Relaxed structures: F-43m BP(111)B on F-43m SiC(111)A

4 cells of BP(111)B on 4 of SiC(111)A, with [1-10] along [10-1]; the film is strained by −3.9% and −3.9% in the plane and +1.0% along its normal. The learned potential PET-MAD placed the film on the substrate, for up to three pairs of terminations. DFT then relaxed up to 6 Å on each side of the interface, with the rest of the substrate held and the rest of the film rigid, and the same atoms of each slab alone.

The interface (36 B, 36 C, 36 P and 36 Si atoms), relaxed in r2SCAN+rVV10:
144
Lattice="6.1523 0 0 3.0762 5.3281 0 0 0 60.48" pbc="T T F"
Si 6.153 1.778 7.672
C 6.152 0.112 8.583
C 4.71 2.61 8.586
C 7.595 2.611 8.583
C 3.075 0.001 8.727
Si 3.076 3.552 8.936
Si 1.622 0.84 9.284
Si 4.528 0.838 9.285
Si 6.153 3.652 9.286
C 3.078 3.552 10.986
C 1.529 0.894 11.16
C 4.625 0.893 11.161
C 6.153 3.541 11.161
Si 3.077 1.789 11.725
Si 4.603 4.433 11.725
Si 7.703 4.432 11.725
Si 6.153 1.775 11.758
C 3.076 1.776 13.62
C 6.152 1.776 13.62
C 4.614 4.44 13.62
C 7.69 4.44 13.62
Si 0 0 14.248
Si 3.076 0 14.248
Si 1.538 2.664 14.248
Si 4.614 2.664 14.248
C 0 0 16.132
C 3.076 0 16.132
C 1.538 2.664 16.132
C 4.614 2.664 16.132
Si 1.538 0.888 16.759
Si 4.614 0.888 16.759
Si 3.076 3.552 16.759
Si 6.152 3.552 16.759
C 1.538 0.888 18.643
C 4.614 0.888 18.643
C 3.076 3.552 18.643
C 6.152 3.552 18.643
Si 3.076 1.776 19.271
Si 6.152 1.776 19.271
Si 4.614 4.44 19.271
Si 7.69 4.44 19.271
C 3.076 1.776 21.155
C 6.152 1.776 21.155
C 4.614 4.44 21.155
C 7.69 4.44 21.155
Si 0 0 21.783
Si 3.076 0 21.783
Si 1.538 2.664 21.783
Si 4.614 2.664 21.783
C 0 0 23.667
C 3.076 0 23.667
C 1.538 2.664 23.667
C 4.614 2.664 23.667
Si 1.537 0.887 24.286
Si 4.615 0.887 24.286
Si 3.076 3.553 24.286
Si 6.152 3.552 24.303
C 1.536 0.887 26.168
C 4.615 0.887 26.168
C 3.076 3.554 26.168
C 6.152 3.552 26.205
Si 3.076 1.776 26.77
Si 6.152 1.76 26.813
Si 4.6 4.448 26.813
Si 7.704 4.448 26.813
C 6.151 1.681 28.706
C 3.075 1.776 28.665
C 4.531 4.488 28.707
C 7.771 4.488 28.707
B 6.151 0 29.215
Si 4.62 2.668 29.221
Si 7.683 2.668 29.221
Si 6.151 5.321 29.221
P 9.226 5.327 31.315
P 3.074 0.004 31.48
P 1.54 2.661 31.48
P 4.608 2.661 31.48
B 1.51 0.872 32.115
B 4.638 0.872 32.115
B 3.074 3.582 32.115
B 6.15 3.551 32.145
P 1.527 0.882 34.073
P 4.62 0.882 34.073
P 3.074 3.562 34.073
P 6.15 3.551 34.093
B 3.074 1.776 34.745
B 6.15 1.774 34.767
B 4.61 4.44 34.767
B 7.689 4.44 34.767
P 3.074 1.776 36.715
P 6.15 1.776 36.715
P 4.612 4.44 36.715
P 7.688 4.44 36.715
B 3.074 0 37.402
B 6.15 0 37.402
B 4.612 2.664 37.402
B 7.688 2.664 37.402
P 3.074 0 39.355
P 6.15 0 39.355
P 4.612 2.664 39.355
P 7.688 2.664 39.355
B 1.536 0.888 40.042
B 4.612 0.888 40.042
B 3.074 3.552 40.042
B 6.15 3.552 40.042
P 1.536 0.888 41.994
P 4.612 0.888 41.994
P 3.074 3.552 41.994
P 6.15 3.552 41.994
B 3.074 1.776 42.682
B 6.15 1.776 42.682
B 4.612 4.44 42.682
B 7.688 4.44 42.682
P 3.074 1.776 44.634
P 6.15 1.776 44.634
P 4.612 4.44 44.634
P 7.688 4.44 44.634
B 3.074 0 45.322
B 6.15 0 45.322
B 4.612 2.664 45.322
B 7.688 2.664 45.322
P 3.074 0 47.274
P 6.15 0 47.274
P 4.612 2.664 47.274
P 7.688 2.664 47.274
B 1.536 0.888 47.961
B 4.612 0.888 47.961
B 3.074 3.552 47.961
B 6.15 3.552 47.961
P 1.546 0.883 49.905
P 4.611 0.883 49.903
P 3.078 3.55 49.942
P 6.154 3.555 49.904
B 6.154 1.773 50.537
B 3.079 1.76 50.603
B 4.628 4.444 50.603
B 7.681 4.444 50.601
P 3.072 1.643 52.63
P 6.149 1.77 52.564
P 4.725 4.498 52.628
P 7.576 4.501 52.626
B 1.571 2.682 52.836
B 4.573 2.679 52.837
B 3.075 5.279 52.838

The strained slab of F-43m BP(111)B alone (36 B and 36 P atoms), relaxed in r2SCAN+rVV10:
72
Lattice="6.1523 0 0 3.0762 5.3281 0 0 0 35.84" pbc="T T F"
B 4.608 0.887 6.829
P 7.684 2.663 7.361
P 3.101 0.016 7.643
P 6.117 0.016 7.642
P 4.608 2.628 7.643
B 1.532 0.962 8.225
B 3.005 3.513 8.225
B 6.212 3.513 8.225
B 4.609 0.887 8.567
P 1.532 0.888 10.228
P 3.068 3.549 10.228
P 6.148 3.549 10.228
P 4.608 0.886 10.408
B 4.608 4.438 10.925
B 3.048 1.787 10.961
B 6.168 1.786 10.961
B 7.684 4.412 10.961
P 3.069 1.774 12.908
P 6.145 1.774 12.908
P 4.607 4.438 12.908
P 7.683 4.438 12.908
B 4.607 2.662 13.595
B 7.683 2.662 13.595
B 6.145 5.326 13.595
B 9.221 5.326 13.595
P 4.607 2.662 15.548
P 7.683 2.662 15.548
P 6.145 5.326 15.548
P 9.221 5.326 15.548
B 1.531 0.886 16.235
B 4.607 0.886 16.235
B 3.069 3.55 16.235
B 6.145 3.55 16.235
P 1.531 0.886 18.188
P 4.607 0.886 18.188
P 3.069 3.55 18.188
P 6.145 3.55 18.188
B 3.069 1.774 18.875
B 6.145 1.774 18.875
B 4.607 4.438 18.875
B 7.683 4.438 18.875
P 3.069 1.774 20.827
P 6.145 1.774 20.827
P 4.607 4.438 20.827
P 7.683 4.438 20.827
B 4.607 2.662 21.515
B 7.683 2.662 21.515
B 6.145 5.326 21.515
B 9.221 5.326 21.515
P 4.607 2.662 23.467
P 7.683 2.662 23.467
P 6.145 5.326 23.467
P 9.221 5.326 23.467
B 1.531 0.886 24.154
B 4.607 0.886 24.154
B 3.069 3.55 24.154
B 6.145 3.55 24.154
P 1.541 0.881 26.098
P 4.606 0.881 26.096
P 3.073 3.548 26.135
P 6.149 3.553 26.097
B 6.149 1.771 26.73
B 3.074 1.758 26.797
B 4.623 4.442 26.796
B 7.676 4.442 26.795
P 3.067 1.641 28.823
P 6.144 1.768 28.757
P 4.72 4.496 28.821
P 7.571 4.499 28.82
B 1.566 2.68 29.03
B 4.568 2.677 29.03
B 3.07 5.277 29.031

The interface (36 B, 36 C, 36 P and 36 Si atoms), relaxed in r2SCAN+rVV10:
144
Lattice="6.1523 0 0 3.0762 5.3281 0 0 0 60.48" pbc="T T F"
C 0.022 0.015 7.324
C 3.051 0.016 7.329
C 1.537 2.641 7.331
Si 4.613 0.68 7.844
Si 1.536 0.891 7.762
Si 2.904 3.654 7.837
Si 6.324 3.655 7.841
C 1.538 0.887 9.743
C 4.614 0.91 9.74
C 3.096 3.541 9.739
C 6.133 3.54 9.74
Si 3.063 1.768 10.346
Si 6.165 1.768 10.347
Si 4.614 4.454 10.347
Si 7.691 4.439 10.35
C 3.076 1.776 12.235
C 6.152 1.776 12.235
C 4.614 4.44 12.235
C 7.69 4.44 12.235
Si 0 0 12.863
Si 3.076 0 12.863
Si 1.538 2.664 12.863
Si 4.614 2.664 12.863
C 0 0 14.747
C 3.076 0 14.747
C 1.538 2.664 14.747
C 4.614 2.664 14.747
Si 1.538 0.888 15.375
Si 4.614 0.888 15.375
Si 3.076 3.552 15.375
Si 6.152 3.552 15.375
C 1.538 0.888 17.259
C 4.614 0.888 17.259
C 3.076 3.552 17.259
C 6.152 3.552 17.259
Si 3.076 1.776 17.887
Si 6.152 1.776 17.887
Si 4.614 4.44 17.887
Si 7.69 4.44 17.887
C 3.076 1.776 19.77
C 6.152 1.776 19.77
C 4.614 4.44 19.77
C 7.69 4.44 19.77
Si 0 0 20.398
Si 3.076 0 20.398
Si 1.538 2.664 20.398
Si 4.614 2.664 20.398
C 0 0 22.282
C 3.076 0 22.282
C 1.538 2.664 22.282
C 4.614 2.664 22.282
Si 1.538 0.888 22.91
Si 4.614 0.888 22.91
Si 3.076 3.552 22.91
Si 6.152 3.552 22.91
C 1.537 0.887 24.795
C 4.615 0.888 24.794
C 3.076 3.553 24.794
C 6.152 3.552 24.817
Si 3.076 1.776 25.403
Si 6.152 1.764 25.429
Si 4.603 4.446 25.429
Si 7.701 4.446 25.429
C 3.075 1.776 27.288
C 6.152 1.75 27.323
C 4.591 4.452 27.323
C 7.712 4.453 27.323
Si 4.621 2.668 27.879
Si 7.682 2.668 27.879
Si 6.152 5.319 27.879
Si 6.151 0 28.1
P 3.075 0.006 30.101
C 6.151 0 30.052
P 1.542 2.66 30.101
P 4.607 2.66 30.101
B 1.371 0.792 30.647
B 4.778 0.792 30.647
B 3.075 3.742 30.647
B 6.151 3.552 30.731
P 1.514 0.875 32.627
P 4.636 0.875 32.627
P 3.075 3.578 32.627
P 6.151 3.552 32.678
B 3.075 1.776 33.275
B 6.151 1.771 33.342
B 4.609 4.442 33.342
B 7.693 4.442 33.342
P 3.075 1.776 35.28
P 6.151 1.776 35.28
P 4.613 4.44 35.28
P 7.689 4.44 35.28
B 3.075 0 35.967
B 6.151 0 35.967
B 4.613 2.664 35.967
B 7.689 2.664 35.967
P 3.075 0 37.92
P 6.151 0 37.92
P 4.613 2.664 37.92
P 7.689 2.664 37.92
B 1.537 0.888 38.607
B 4.613 0.888 38.607
B 3.075 3.552 38.607
B 6.152 3.552 38.607
P 1.537 0.888 40.56
P 4.613 0.888 40.56
P 3.075 3.552 40.56
P 6.151 3.552 40.56
B 3.075 1.776 41.247
B 6.152 1.776 41.247
B 4.613 4.44 41.247
B 7.689 4.44 41.247
P 3.075 1.776 43.199
P 6.151 1.776 43.199
P 4.613 4.44 43.199
P 7.689 4.44 43.199
B 3.075 0 43.887
B 6.151 0 43.887
B 4.613 2.664 43.887
B 7.689 2.664 43.887
P 3.075 0 45.839
P 6.151 0 45.839
P 4.613 2.664 45.839
P 7.689 2.664 45.839
B 1.537 0.888 46.527
B 4.613 0.888 46.527
B 3.075 3.552 46.527
B 6.152 3.552 46.527
P 1.541 0.916 48.471
P 4.617 0.887 48.516
P 3.052 3.537 48.471
P 6.18 3.535 48.471
B 4.617 4.439 48.94
B 3.087 1.77 49.217
B 6.147 1.769 49.217
B 7.692 4.448 49.217
P 4.619 4.435 50.788
P 3.11 1.754 51.301
P 6.126 1.754 51.303
P 7.694 4.47 51.303
B 1.541 2.659 51.498
B 4.618 2.843 51.816
B 3.239 5.231 51.819
B 5.997 5.232 51.816
P 4.617 4.435 53.191

The strained slab of F-43m BP(111)B alone (36 B and 36 P atoms), relaxed in r2SCAN+rVV10:
72
Lattice="6.1523 0 0 3.0762 5.3281 0 0 0 38.4" pbc="T T F"
P 4.644 2.684 7.335
P 7.636 2.679 7.335
P 6.135 5.278 7.334
B 6.155 3.558 8.32
B 2.175 1.258 8.552
B 3.945 1.258 8.559
B 3.059 2.791 8.559
P 6.147 3.552 10.279
P 1.565 0.907 10.367
P 4.568 0.908 10.369
P 3.067 3.507 10.37
B 6.141 1.782 11.008
B 4.611 4.432 11.008
B 7.673 4.433 11.011
B 3.064 1.772 11.16
P 3.07 1.773 13.007
P 6.146 1.773 13.007
P 4.608 4.438 13.007
P 7.684 4.438 13.007
B 4.608 2.662 13.695
B 7.684 2.662 13.695
B 6.146 5.325 13.695
B 9.222 5.325 13.695
P 4.608 2.661 15.647
P 7.684 2.661 15.647
P 6.146 5.325 15.647
P 9.222 5.325 15.647
B 1.532 0.885 16.334
B 4.608 0.885 16.334
B 3.07 3.55 16.334
B 6.146 3.55 16.334
P 1.531 0.885 18.287
P 4.608 0.885 18.287
P 3.07 3.55 18.287
P 6.146 3.55 18.287
B 3.07 1.773 18.974
B 6.146 1.773 18.974
B 4.608 4.438 18.974
B 7.684 4.438 18.974
P 3.07 1.773 20.927
P 6.146 1.773 20.927
P 4.608 4.438 20.927
P 7.684 4.438 20.927
B 4.608 2.662 21.614
B 7.684 2.662 21.614
B 6.146 5.325 21.614
B 9.222 5.325 21.614
P 4.608 2.661 23.567
P 7.684 2.661 23.567
P 6.146 5.325 23.567
P 9.222 5.325 23.567
B 1.532 0.885 24.254
B 4.608 0.885 24.254
B 3.07 3.55 24.254
B 6.146 3.55 24.254
P 1.535 0.914 26.198
P 4.612 0.884 26.243
P 3.047 3.534 26.198
P 6.174 3.533 26.198
B 4.611 4.436 26.668
B 3.082 1.767 26.944
B 6.141 1.766 26.944
B 7.687 4.445 26.945
P 4.613 4.433 28.515
P 3.104 1.752 29.028
P 6.12 1.752 29.03
P 7.688 4.468 29.03
B 1.535 2.657 29.226
B 4.612 2.841 29.543
B 3.233 5.229 29.546
B 5.991 5.229 29.543
P 4.612 4.433 30.918
